Relaxed structures from a DFT study of the reaction O-HfCl3* + H2O → O-HfCl2(OH)* + HCl (co-reactant's ligand exchange; following O-H* + HfCl4 → O-HfCl3* + HCl; the grafted Hf is bonded to two O and one OH of the surface) on amorphous Ta2O5 with 4.7 OH per nm²

They can include metastable forms and reference structures, such as a clean host or a free molecule. Learned potentials proposed many of the starting structures, and made any amorphous part.

A slab (Cl3H11HfO66Ta24), relaxed in r2SCAN+rVV10 with the first 49 atoms held:
105
Lattice="11.1278 0 0 -0.443 11.4116 0 0 0 27.5" pbc="T T F"
H 3.724 9.519 6
H 2.882 7.387 6.176
O 2.842 9.295 6.318
O 2.924 6.495 6.567
H 0.595 9.244 6.573
H 1.854 0.684 7.546
O 0.745 9.534 7.479
H 6.773 5.905 7.679
O 9.882 7.999 7.74
O 7.698 6.181 7.752
O 4.599 10.291 7.785
O 2.536 0.328 8.125
O 4.84 5.154 8.054
Ta 2.679 9.712 8.248
Ta 3.183 6.081 8.387
O 7.596 0.341 8.471
O 9.711 10.951 8.577
H 5.228 4.593 8.747
O 1.61 5.16 8.701
O 10.525 2.332 8.774
O 10.202 5.142 8.752
Ta 9.133 6.652 8.841
O 3.209 7.957 8.753
Ta 5.841 0.005 9.033
O 1.934 2.64 8.963
Ta 10.502 9.309 9.037
O 4.866 1.625 9.154
Ta 9.224 1.087 9.33
Ta 0.371 3.85 9.551
O 7.918 2.576 9.663
O 1.227 9.525 9.707
Ta 3.028 1.444 9.814
O 8.508 8.423 9.819
O 3.427 10.754 9.916
O -0.254 7.551 10.129
O 3.652 5.793 10.381
O 8.093 5.995 10.474
O 5.946 4.169 10.618
O 5.814 10.594 10.649
Ta 7.89 4.029 10.814
O 9.86 3.814 10.904
O 9.649 0.663 11.041
O 5.704 8.032 10.97
O 10.435 9.963 11.014
O 1.763 1.004 11.234
O 3.557 2.826 11.165
O 1.224 3.877 11.188
Ta 7.494 7.897 11.373
O 2.809 8.551 11.393
Ta 4.315 4.604 11.551
Ta 0.803 8.394 11.577
Ta 4.357 9.536 11.562
Ta -0.191 11.403 12.198
O 1.316 6.779 12.488
O 7.723 9.398 12.464
O 3.773 11.21 12.498
O -0.064 2.033 12.562
O 7.983 3.492 12.583
Ta 1.918 2.754 12.721
O 1.018 9.985 12.698
O 10.258 8.062 12.772
O 2.895 4.639 12.935
O 5.375 5.49 12.883
Ta 9.995 3.568 13.017
O 9.919 5.416 12.987
O 7.692 6.825 13.005
O 4.829 9.027 13.334
O 3.555 2.338 13.691
O 9.752 11.083 13.688
O 1.631 0.894 13.754
O 0.746 3.937 13.819
Ta 3.48 0.425 14.059
Ta 1.748 5.822 14.134
Ta 9.64 6.965 14.116
Ta 8.249 10.151 14.168
O 6.733 11.337 14.156
Ta 6.485 5.933 14.322
O 2.856 7.337 14.583
O 9.344 3.167 14.789
O 8.664 8.472 14.948
O 0.122 6.521 14.987
O 2.915 10.143 15.013
Ta 4.081 8.655 15.068
O 8.3 5.666 15.162
O 5.586 7.22 15.191
O 6.255 4.257 15.267
O 4.864 0.837 15.41
O 2.556 4.957 15.638
H 3.241 4.301 15.783
Ta 6.561 0.286 15.942
Ta 7.952 3.746 15.937
O 5.517 9.726 16.08
O 8.094 10.833 16.089
O 7.322 1.99 16.351
H 8.324 10.279 16.868
O 3.846 8.254 17.096
H 3.448 7.428 17.396
O 8.446 4.301 17.647
O 5.931 11.19 17.915
Hf 5.653 8.966 18.027
H 8.082 5.063 18.125
Cl 5.974 6.556 18.322
Cl 8.048 9.044 18.482
H 6.688 0.3 18.659
Cl 4.576 9.447 20.045

A slab (Cl3H11HfO66Ta24), relaxed in r2SCAN+rVV10 with the first 49 atoms held:
105
Lattice="11.1278 0 0 -0.443 11.4116 0 0 0 27.5" pbc="T T F"
H 3.724 9.519 6
H 2.882 7.387 6.176
O 2.842 9.295 6.318
O 2.924 6.495 6.567
H 0.595 9.244 6.573
H 1.854 0.684 7.546
O 0.745 9.534 7.479
H 6.773 5.905 7.679
O 9.882 7.999 7.74
O 7.698 6.181 7.752
O 4.599 10.291 7.785
O 2.536 0.328 8.125
O 4.84 5.154 8.054
Ta 2.679 9.712 8.248
Ta 3.183 6.081 8.387
O 7.596 0.341 8.471
O 9.711 10.951 8.577
H 5.228 4.593 8.747
O 1.61 5.16 8.701
O 10.525 2.332 8.774
O 10.202 5.142 8.752
Ta 9.133 6.652 8.841
O 3.209 7.957 8.753
Ta 5.841 0.005 9.033
O 1.934 2.64 8.963
Ta 10.502 9.309 9.037
O 4.866 1.625 9.154
Ta 9.224 1.087 9.33
Ta 0.371 3.85 9.551
O 7.918 2.576 9.663
O 1.227 9.525 9.707
Ta 3.028 1.444 9.814
O 8.508 8.423 9.819
O 3.427 10.754 9.916
O -0.254 7.551 10.129
O 3.652 5.793 10.381
O 8.093 5.995 10.474
O 5.946 4.169 10.618
O 5.814 10.594 10.649
Ta 7.89 4.029 10.814
O 9.86 3.814 10.904
O 9.649 0.663 11.041
O 5.704 8.032 10.97
O 10.435 9.963 11.014
O 1.763 1.004 11.234
O 3.557 2.826 11.165
O 1.224 3.877 11.188
Ta 7.494 7.897 11.373
O 2.809 8.551 11.393
Ta 4.331 4.62 11.557
Ta 0.791 8.419 11.561
Ta 4.369 9.52 11.565
Ta -0.233 11.404 12.234
O 1.254 6.771 12.441
O -0.039 2.036 12.543
O 7.715 9.396 12.457
O 3.775 11.145 12.53
O 8.001 3.502 12.584
Ta 1.949 2.716 12.706
O 10.215 8.061 12.719
O 0.98 9.984 12.722
O 5.354 5.567 12.873
Ta 10.026 3.574 12.992
O 2.926 4.578 12.965
O 9.967 5.41 12.977
O 7.687 6.804 12.988
O 4.893 8.968 13.333
O 3.592 2.244 13.641
O 9.651 11.129 13.682
O 1.605 0.883 13.781
O 0.795 3.915 13.849
Ta 1.743 5.817 14.047
Ta 3.453 0.373 14.08
Ta 9.639 6.979 14.087
Ta 8.162 10.138 14.187
Ta 6.506 5.911 14.325
O 3.087 7.132 14.269
O 6.573 11.128 14.259
O 9.392 3.111 14.751
O 0.141 6.621 14.92
O 8.635 8.449 14.913
O 2.777 9.984 14.921
Ta 4.013 8.614 14.991
O 6.26 4.197 15.129
O 8.308 5.608 15.116
O 5.739 7.177 15.4
O 4.73 0.665 15.505
Ta 7.939 3.635 15.831
O 2.366 5.307 15.852
Ta 6.449 0.164 16.13
O 7.27 1.89 16.102
O 7.945 10.667 16.189
O 5.295 9.522 16.251
H 1.899 4.694 16.426
H 3.175 6.792 16.68
O 3.597 7.675 16.799
H 8.187 10.031 16.886
O 8.471 4.081 17.56
Hf 5.567 7.885 17.561
Cl 7.932 8.095 17.93
O 6.298 0.11 17.994
H 8.025 4.681 18.174
Cl 5.527 5.567 18.167
H 5.63 10.901 18.701
Cl 4.871 8.945 19.554

A slab (Cl3H11HfO66Ta24), relaxed in r2SCAN+rVV10 with the first 49 atoms held:
105
Lattice="11.1278 0 0 -0.443 11.4116 0 0 0 27.5" pbc="T T F"
H 3.724 9.519 6
H 2.882 7.387 6.176
O 2.842 9.295 6.318
O 2.924 6.495 6.567
H 0.595 9.244 6.573
H 1.854 0.684 7.546
O 0.745 9.534 7.479
H 6.773 5.905 7.679
O 9.882 7.999 7.74
O 7.698 6.181 7.752
O 4.599 10.291 7.785
O 2.536 0.328 8.125
O 4.84 5.154 8.054
Ta 2.679 9.712 8.248
Ta 3.183 6.081 8.387
O 7.596 0.341 8.471
O 9.711 10.951 8.577
H 5.228 4.593 8.747
O 1.61 5.16 8.701
O 10.525 2.332 8.774
O 10.202 5.142 8.752
Ta 9.133 6.652 8.841
O 3.209 7.957 8.753
Ta 5.841 0.005 9.033
O 1.934 2.64 8.963
Ta 10.502 9.309 9.037
O 4.866 1.625 9.154
Ta 9.224 1.087 9.33
Ta 0.371 3.85 9.551
O 7.918 2.576 9.663
O 1.227 9.525 9.707
Ta 3.028 1.444 9.814
O 8.508 8.423 9.819
O 3.427 10.754 9.916
O -0.254 7.551 10.129
O 3.652 5.793 10.381
O 8.093 5.995 10.474
O 5.946 4.169 10.618
O 5.814 10.594 10.649
Ta 7.89 4.029 10.814
O 9.86 3.814 10.904
O 9.649 0.663 11.041
O 5.704 8.032 10.97
O 10.435 9.963 11.014
O 1.763 1.004 11.234
O 3.557 2.826 11.165
O 1.224 3.877 11.188
Ta 7.494 7.897 11.373
O 2.809 8.551 11.393
Ta 4.328 4.62 11.558
Ta 0.798 8.402 11.564
Ta 4.367 9.528 11.564
Ta -0.223 11.395 12.231
O 1.263 6.741 12.416
O -0.045 2.028 12.545
O 7.726 9.394 12.458
O 3.782 11.17 12.523
O 7.995 3.499 12.582
Ta 1.94 2.723 12.703
O 10.24 8.058 12.745
O 0.987 9.977 12.718
O 5.353 5.567 12.88
Ta 10.024 3.568 12.992
O 2.92 4.596 12.957
O 9.949 5.412 12.984
O 7.692 6.811 12.994
O 4.887 8.988 13.334
O 3.587 2.288 13.667
O 9.665 11.122 13.686
O 1.625 0.89 13.769
O 0.778 3.919 13.819
Ta 3.478 0.409 14.077
Ta 1.736 5.818 14.06
Ta 9.647 6.97 14.098
Ta 8.175 10.135 14.189
Ta 6.502 5.926 14.328
O 2.983 7.252 14.273
O 6.592 11.133 14.264
O 9.387 3.122 14.75
O 0.155 6.589 14.945
O 8.639 8.442 14.915
O 2.783 10.049 14.947
Ta 3.993 8.653 14.991
O 6.255 4.214 15.145
O 8.302 5.621 15.127
O 5.702 7.19 15.384
O 4.765 0.703 15.5
O 2.472 5.179 15.747
Ta 7.942 3.65 15.841
H 3.096 4.495 16
Ta 6.469 0.174 16.136
O 7.288 1.903 16.115
O 7.966 10.671 16.192
O 5.307 9.545 16.259
H 3.163 6.855 16.724
O 3.583 7.733 16.812
H 8.222 10.05 16.894
O 8.477 4.097 17.565
Hf 5.569 7.915 17.555
Cl 7.934 8.058 17.921
O 6.316 0.131 18.001
Cl 5.462 5.58 18.124
H 8.073 4.727 18.174
H 5.646 10.924 18.71
Cl 4.904 8.96 19.564

A slab (Cl3H11HfO66Ta24), relaxed in r2SCAN+rVV10 with the first 49 atoms held:
105
Lattice="11.1278 0 0 -0.443 11.4116 0 0 0 27.5" pbc="T T F"
H 3.724 9.519 6
H 2.882 7.387 6.176
O 2.842 9.295 6.318
O 2.924 6.495 6.567
H 0.595 9.244 6.573
H 1.854 0.684 7.546
O 0.745 9.534 7.479
H 6.773 5.905 7.679
O 9.882 7.999 7.74
O 7.698 6.181 7.752
O 4.599 10.292 7.785
O 2.536 0.328 8.125
O 4.84 5.154 8.054
Ta 2.679 9.712 8.248
Ta 3.183 6.081 8.387
O 7.596 0.341 8.471
O 9.711 10.951 8.577
H 5.228 4.592 8.747
O 1.61 5.16 8.701
O 10.525 2.332 8.774
O 10.202 5.142 8.752
Ta 9.133 6.652 8.841
O 3.209 7.957 8.753
Ta 5.841 0.005 9.033
O 1.934 2.64 8.963
Ta 10.502 9.309 9.037
O 4.866 1.625 9.154
Ta 9.224 1.087 9.33
Ta 0.372 3.85 9.551
O 7.918 2.576 9.663
O 1.227 9.526 9.707
Ta 3.028 1.444 9.814
O 8.508 8.423 9.819
O 3.427 10.754 9.916
O -0.254 7.551 10.128
O 3.652 5.792 10.381
O 8.093 5.994 10.474
O 5.946 4.169 10.618
O 5.814 10.594 10.649
Ta 7.89 4.029 10.814
O 9.86 3.814 10.904
O 9.649 0.663 11.041
O 5.704 8.032 10.97
O 10.435 9.963 11.014
O 1.763 1.004 11.234
O 3.557 2.826 11.165
O 1.224 3.877 11.188
Ta 7.494 7.897 11.373
O 2.809 8.551 11.393
Ta 4.318 4.607 11.553
Ta 0.795 8.399 11.576
Ta 4.359 9.528 11.559
Ta -0.199 11.405 12.202
O 1.294 6.796 12.498
O 7.707 9.4 12.465
O 3.768 11.182 12.507
O -0.058 2.035 12.558
O 7.988 3.497 12.586
Ta 1.928 2.742 12.719
O 10.223 8.063 12.738
O 1.008 9.986 12.707
O 5.368 5.508 12.876
Ta 10 3.569 13.017
O 2.905 4.623 12.957
O 9.943 5.409 12.993
O 7.693 6.815 12.995
O 4.842 9.003 13.331
O 3.565 2.291 13.659
O 9.731 11.09 13.683
O 1.615 0.884 13.769
O 0.764 3.92 13.843
Ta 3.459 0.39 14.062
Ta 1.752 5.814 14.133
Ta 9.636 6.979 14.105
Ta 8.23 10.154 14.168
O 6.704 11.329 14.162
Ta 6.495 5.92 14.316
O 2.96 7.213 14.583
O 9.352 3.15 14.789
O 8.66 8.48 14.944
O 0.122 6.587 14.955
O 2.908 10.075 14.986
Ta 4.112 8.624 15.063
O 6.267 4.238 15.242
O 8.31 5.654 15.151
O 5.646 7.22 15.211
O 4.824 0.797 15.427
O 2.346 5.021 15.791
Ta 6.539 0.279 15.949
Ta 7.953 3.735 15.926
O 5.505 9.705 16.082
O 8.071 10.831 16.091
H 2.093 4.187 16.191
O 7.304 1.98 16.342
H 8.301 10.273 16.867
O 3.85 8.203 17.088
H 3.475 7.356 17.359
O 8.438 4.29 17.639
O 5.911 11.169 17.915
Hf 5.64 8.935 18.03
H 8.06 5.041 18.124
Cl 5.973 6.537 18.364
Cl 8.037 9.032 18.472
H 6.659 0.279 18.664
Cl 4.56 9.433 20.042

A slab (Cl3H11HfO66Ta24), relaxed in r2SCAN+rVV10 with the first 49 atoms held:
105
Lattice="11.1278 0 0 -0.443 11.4116 0 0 0 27.5" pbc="T T F"
H 3.724 9.519 6
H 2.882 7.387 6.176
O 2.842 9.295 6.318
O 2.924 6.495 6.567
H 0.595 9.244 6.573
H 1.854 0.684 7.546
O 0.745 9.534 7.479
H 6.773 5.905 7.679
O 9.882 7.999 7.74
O 7.698 6.181 7.752
O 4.599 10.291 7.785
O 2.536 0.328 8.125
O 4.84 5.154 8.054
Ta 2.679 9.712 8.248
Ta 3.183 6.081 8.387
O 7.596 0.341 8.471
O 9.711 10.951 8.577
H 5.228 4.593 8.747
O 1.61 5.16 8.701
O 10.525 2.332 8.774
O 10.202 5.142 8.752
Ta 9.133 6.652 8.841
O 3.209 7.957 8.753
Ta 5.841 0.005 9.033
O 1.934 2.64 8.963
Ta 10.502 9.309 9.037
O 4.866 1.625 9.154
Ta 9.224 1.087 9.33
Ta 0.371 3.85 9.551
O 7.918 2.576 9.663
O 1.227 9.525 9.707
Ta 3.028 1.444 9.814
O 8.508 8.423 9.819
O 3.427 10.754 9.916
O -0.254 7.551 10.129
O 3.652 5.793 10.381
O 8.093 5.995 10.474
O 5.946 4.169 10.618
O 5.814 10.594 10.649
Ta 7.89 4.029 10.814
O 9.86 3.814 10.904
O 9.649 0.663 11.041
O 5.704 8.032 10.97
O 10.435 9.963 11.014
O 1.763 1.004 11.234
O 3.557 2.826 11.165
O 1.224 3.877 11.188
Ta 7.494 7.897 11.373
O 2.809 8.551 11.393
Ta 4.33 4.62 11.558
Ta 0.791 8.419 11.562
Ta 4.37 9.52 11.565
Ta -0.233 11.403 12.234
O 1.254 6.773 12.444
O -0.038 2.036 12.543
O 7.713 9.395 12.458
O 3.775 11.144 12.531
O 8.002 3.503 12.585
Ta 1.949 2.716 12.707
O 10.214 8.061 12.718
O 0.98 9.985 12.722
O 5.355 5.564 12.874
Ta 10.027 3.574 12.99
O 2.927 4.577 12.967
O 9.968 5.411 12.977
O 7.688 6.804 12.987
O 4.894 8.965 13.333
O 3.593 2.243 13.64
O 9.65 11.129 13.681
O 1.605 0.882 13.781
O 0.795 3.916 13.849
Ta 1.743 5.816 14.049
Ta 3.453 0.372 14.08
Ta 9.638 6.98 14.087
Ta 8.161 10.139 14.188
Ta 6.508 5.908 14.325
O 3.092 7.126 14.273
O 6.572 11.131 14.261
O 9.391 3.103 14.746
O 0.14 6.623 14.919
O 8.634 8.45 14.913
O 2.781 9.982 14.921
Ta 4.016 8.612 14.991
O 6.266 4.194 15.131
O 8.312 5.606 15.112
O 5.744 7.176 15.399
O 4.731 0.666 15.505
Ta 7.946 3.632 15.832
O 2.352 5.309 15.86
Ta 6.449 0.165 16.133
O 7.271 1.892 16.121
O 5.3 9.521 16.249
O 7.947 10.672 16.189
H 1.865 4.715 16.439
H 3.177 6.791 16.683
O 3.603 7.673 16.801
H 8.192 10.04 16.888
O 8.509 4.091 17.547
Hf 5.574 7.884 17.559
Cl 7.935 8.114 17.94
O 6.288 0.099 17.996
H 8.088 4.715 18.153
Cl 5.559 5.564 18.158
H 5.613 10.881 18.694
Cl 4.865 8.932 19.554

A slab (Cl3H13HfO67Ta24), relaxed in r2SCAN+rVV10 with the first 49 atoms held:
108
Lattice="11.1278 0 0 -0.443 11.4116 0 0 0 27.5" pbc="T T F"
H 3.724 9.519 6
H 2.882 7.387 6.176
O 2.842 9.295 6.318
O 2.924 6.495 6.567
H 0.595 9.244 6.573
H 1.854 0.684 7.546
O 0.745 9.534 7.479
H 6.773 5.905 7.679
O 9.882 7.999 7.74
O 7.698 6.181 7.752
O 4.599 10.291 7.785
O 2.536 0.328 8.125
O 4.84 5.154 8.054
Ta 2.679 9.712 8.248
Ta 3.183 6.081 8.387
O 7.596 0.341 8.471
O 9.711 10.951 8.577
H 5.228 4.593 8.747
O 1.61 5.16 8.701
O 10.525 2.332 8.774
O 10.202 5.142 8.752
Ta 9.133 6.652 8.841
O 3.209 7.957 8.753
Ta 5.841 0.005 9.033
O 1.934 2.64 8.963
Ta 10.502 9.309 9.037
O 4.866 1.625 9.154
Ta 9.224 1.087 9.33
Ta 0.371 3.85 9.551
O 7.918 2.576 9.663
O 1.227 9.525 9.707
Ta 3.028 1.444 9.814
O 8.508 8.423 9.819
O 3.427 10.754 9.916
O -0.254 7.551 10.129
O 3.652 5.793 10.381
O 8.093 5.995 10.474
O 5.946 4.169 10.618
O 5.814 10.594 10.649
Ta 7.89 4.029 10.814
O 9.86 3.814 10.904
O 9.649 0.663 11.041
O 5.704 8.032 10.97
O 10.435 9.963 11.014
O 1.763 1.004 11.234
O 3.557 2.826 11.165
O 1.224 3.877 11.188
Ta 7.494 7.897 11.373
O 2.809 8.551 11.393
Ta 4.332 4.62 11.556
Ta 0.795 8.419 11.564
Ta 4.351 9.554 11.592
Ta -0.227 11.406 12.225
O -0.05 2.044 12.514
O 1.269 6.774 12.451
O 7.739 9.393 12.458
O 8.006 3.519 12.592
O 3.717 11.099 12.625
Ta 1.949 2.704 12.697
O 10.227 8.064 12.729
O 0.972 9.976 12.727
O 5.364 5.543 12.883
Ta 10.035 3.575 12.985
O 2.933 4.566 12.964
O 9.994 5.413 12.961
O 7.698 6.797 12.99
O 4.929 8.946 13.336
O 1.569 0.883 13.726
O 3.579 2.23 13.669
O 9.681 11.13 13.7
O 0.804 3.902 13.849
Ta 1.762 5.807 14.047
Ta 9.661 6.964 14.086
Ta 3.412 0.395 14.199
Ta 8.206 10.11 14.184
Ta 6.536 5.875 14.319
O 3.12 7.103 14.281
O 6.633 11.112 14.274
O 9.42 3.083 14.748
O 0.16 6.61 14.926
O 8.658 8.422 14.93
O 2.821 9.931 14.948
Ta 4.066 8.582 14.988
O 6.301 4.159 15.134
O 8.342 5.579 15.107
O 5.785 7.134 15.413
O 4.836 0.64 15.504
Ta 7.981 3.615 15.838
O 2.383 5.279 15.851
Ta 6.53 0.135 16.147
H 1.367 0.664 16.1
O 7.341 1.864 16.148
O 2.31 0.86 16.164
O 8.023 10.64 16.202
O 5.357 9.487 16.257
H 1.928 4.636 16.401
H 3.219 6.761 16.691
O 3.646 7.64 16.814
H 2.664 0.421 16.947
H 8.232 9.971 16.88
O 8.54 4.08 17.557
Hf 5.614 7.851 17.556
O 6.348 0.066 18.016
Cl 7.975 8.099 17.971
H 8.079 4.681 18.16
Cl 5.611 5.529 18.177
H 5.692 10.839 18.711
Cl 4.886 8.905 19.553

A slab (Cl3H13HfO67Ta24), relaxed in r2SCAN+rVV10 with the first 49 atoms held:
108
Lattice="11.1278 0 0 -0.443 11.4116 0 0 0 27.5" pbc="T T F"
H 3.724 9.519 6
H 2.882 7.387 6.176
O 2.842 9.295 6.318
O 2.924 6.495 6.567
H 0.595 9.244 6.573
H 1.854 0.684 7.546
O 0.745 9.534 7.479
H 6.773 5.905 7.679
O 9.882 7.999 7.74
O 7.698 6.181 7.752
O 4.599 10.291 7.785
O 2.536 0.328 8.125
O 4.84 5.154 8.054
Ta 2.679 9.712 8.248
Ta 3.183 6.081 8.387
O 7.596 0.341 8.471
O 9.711 10.951 8.577
H 5.228 4.593 8.747
O 1.61 5.16 8.701
O 10.525 2.332 8.774
O 10.202 5.142 8.752
Ta 9.133 6.652 8.841
O 3.209 7.957 8.753
Ta 5.841 0.005 9.033
O 1.934 2.64 8.963
Ta 10.502 9.309 9.037
O 4.866 1.625 9.154
Ta 9.224 1.087 9.33
Ta 0.371 3.85 9.551
O 7.918 2.576 9.663
O 1.227 9.525 9.707
Ta 3.028 1.444 9.814
O 8.508 8.423 9.819
O 3.427 10.754 9.916
O -0.254 7.551 10.129
O 3.652 5.793 10.381
O 8.093 5.995 10.474
O 5.946 4.169 10.618
O 5.814 10.594 10.649
Ta 7.89 4.029 10.814
O 9.86 3.814 10.904
O 9.649 0.663 11.041
O 5.704 8.032 10.97
O 10.435 9.963 11.014
O 1.763 1.004 11.234
O 3.557 2.826 11.165
O 1.224 3.877 11.188
Ta 7.494 7.897 11.373
O 2.809 8.551 11.393
Ta 4.333 4.619 11.556
Ta 0.795 8.427 11.564
Ta 4.351 9.554 11.592
Ta -0.234 11.409 12.227
O -0.053 2.045 12.508
O 1.271 6.784 12.471
O 7.741 9.391 12.458
O 8.006 3.521 12.593
O 3.713 11.097 12.619
Ta 1.95 2.696 12.694
O 10.231 8.067 12.731
O 0.975 9.983 12.723
O 5.367 5.542 12.879
Ta 10.037 3.576 12.985
O 2.941 4.559 12.978
O 9.998 5.414 12.956
O 7.701 6.795 12.988
O 4.93 8.947 13.335
O 1.554 0.881 13.73
O 3.568 2.212 13.667
O 9.674 11.129 13.694
O 0.804 3.896 13.847
Ta 1.769 5.807 14.046
Ta 9.662 6.964 14.084
Ta 3.392 0.368 14.199
Ta 8.206 10.105 14.188
Ta 6.538 5.876 14.317
O 3.162 7.065 14.273
O 6.63 11.101 14.269
O 9.424 3.084 14.75
O 0.157 6.606 14.926
O 8.656 8.417 14.931
O 2.813 9.914 14.933
Ta 4.067 8.572 14.986
O 6.294 4.16 15.131
O 8.342 5.573 15.102
O 5.788 7.132 15.414
O 4.833 0.635 15.485
Ta 7.974 3.611 15.832
O 2.288 5.311 15.903
H 1.533 1.42 16.049
Ta 6.523 0.128 16.139
O 7.333 1.86 16.136
O 2.355 0.931 16.17
O 8.013 10.637 16.203
O 5.35 9.481 16.253
H 1.614 5.011 16.52
H 3.201 6.76 16.678
H 2.911 1.391 16.809
O 3.639 7.634 16.806
H 8.241 9.984 16.887
O 8.513 4.08 17.556
Hf 5.601 7.849 17.561
O 6.328 0.073 18.006
Cl 7.963 8.07 17.965
H 8.044 4.679 18.154
Cl 5.574 5.524 18.181
H 5.653 10.849 18.698
Cl 4.877 8.92 19.546

A slab (Cl3H13HfO67Ta24), relaxed in r2SCAN+rVV10 with the first 49 atoms held:
108
Lattice="11.1278 0 0 -0.443 11.4116 0 0 0 27.5" pbc="T T F"
H 3.724 9.519 6
H 2.882 7.387 6.176
O 2.842 9.295 6.318
O 2.924 6.495 6.567
H 0.595 9.244 6.573
H 1.854 0.684 7.546
O 0.745 9.534 7.479
H 6.773 5.905 7.679
O 9.882 7.999 7.74
O 7.698 6.181 7.752
O 4.599 10.291 7.785
O 2.536 0.328 8.125
O 4.84 5.154 8.054
Ta 2.679 9.712 8.248
Ta 3.183 6.081 8.387
O 7.596 0.341 8.471
O 9.711 10.951 8.577
H 5.228 4.593 8.747
O 1.61 5.16 8.701
O 10.525 2.332 8.774
O 10.202 5.142 8.752
Ta 9.133 6.652 8.841
O 3.209 7.957 8.753
Ta 5.841 0.005 9.033
O 1.934 2.64 8.963
Ta 10.502 9.309 9.037
O 4.866 1.625 9.154
Ta 9.224 1.087 9.33
Ta 0.371 3.85 9.551
O 7.918 2.576 9.663
O 1.227 9.525 9.707
Ta 3.028 1.444 9.814
O 8.508 8.423 9.819
O 3.427 10.754 9.916
O -0.254 7.551 10.129
O 3.652 5.793 10.381
O 8.093 5.995 10.474
O 5.946 4.169 10.618
O 5.814 10.594 10.649
Ta 7.89 4.029 10.814
O 9.86 3.814 10.904
O 9.649 0.663 11.041
O 5.704 8.032 10.97
O 10.435 9.963 11.014
O 1.763 1.004 11.234
O 3.557 2.826 11.165
O 1.224 3.877 11.188
Ta 7.494 7.897 11.373
O 2.809 8.551 11.393
Ta 4.324 4.617 11.557
Ta 0.796 8.393 11.568
Ta 4.365 9.525 11.56
Ta -0.222 11.391 12.229
O 1.247 6.752 12.418
O -0.042 2.031 12.541
O 7.719 9.394 12.457
O 3.768 11.163 12.52
O 7.997 3.501 12.584
Ta 1.941 2.722 12.708
O 10.21 8.065 12.729
O 0.984 9.974 12.725
O 5.35 5.552 12.887
Ta 10.026 3.568 12.986
O 2.919 4.591 12.963
O 9.951 5.41 12.988
O 7.681 6.805 12.994
O 4.895 8.994 13.333
O 3.582 2.274 13.683
O 9.665 11.122 13.685
O 1.614 0.887 13.767
O 0.779 3.918 13.827
Ta 3.457 0.381 14.075
Ta 1.733 5.809 14.084
Ta 9.642 6.978 14.09
O 2.997 7.248 14.241
Ta 8.177 10.134 14.185
Ta 6.503 5.912 14.327
O 6.599 11.139 14.26
O 9.394 3.101 14.746
O 0.143 6.622 14.937
O 8.628 8.441 14.919
Ta 3.997 8.635 14.98
O 2.786 10.034 14.959
O 8.305 5.606 15.125
O 6.262 4.198 15.155
O 5.711 7.178 15.384
O 4.777 0.694 15.471
Ta 7.966 3.647 15.839
O 2.428 5.248 15.762
H 4.291 2.917 15.918
Ta 6.475 0.171 16.13
O 7.274 1.909 16.126
H 2.888 4.437 16.133
O 7.966 10.676 16.191
O 5.313 9.537 16.258
O 3.752 3.224 16.661
H 3.173 6.811 16.675
O 3.599 7.689 16.794
H 8.217 10.051 16.893
H 4.375 3.664 17.255
Hf 5.569 7.922 17.546
O 8.525 4.083 17.559
Cl 7.93 8.081 17.928
O 6.3 0.129 17.995
H 8.13 4.708 18.181
Cl 5.546 5.572 18.178
H 5.612 10.93 18.704
Cl 4.872 8.949 19.551
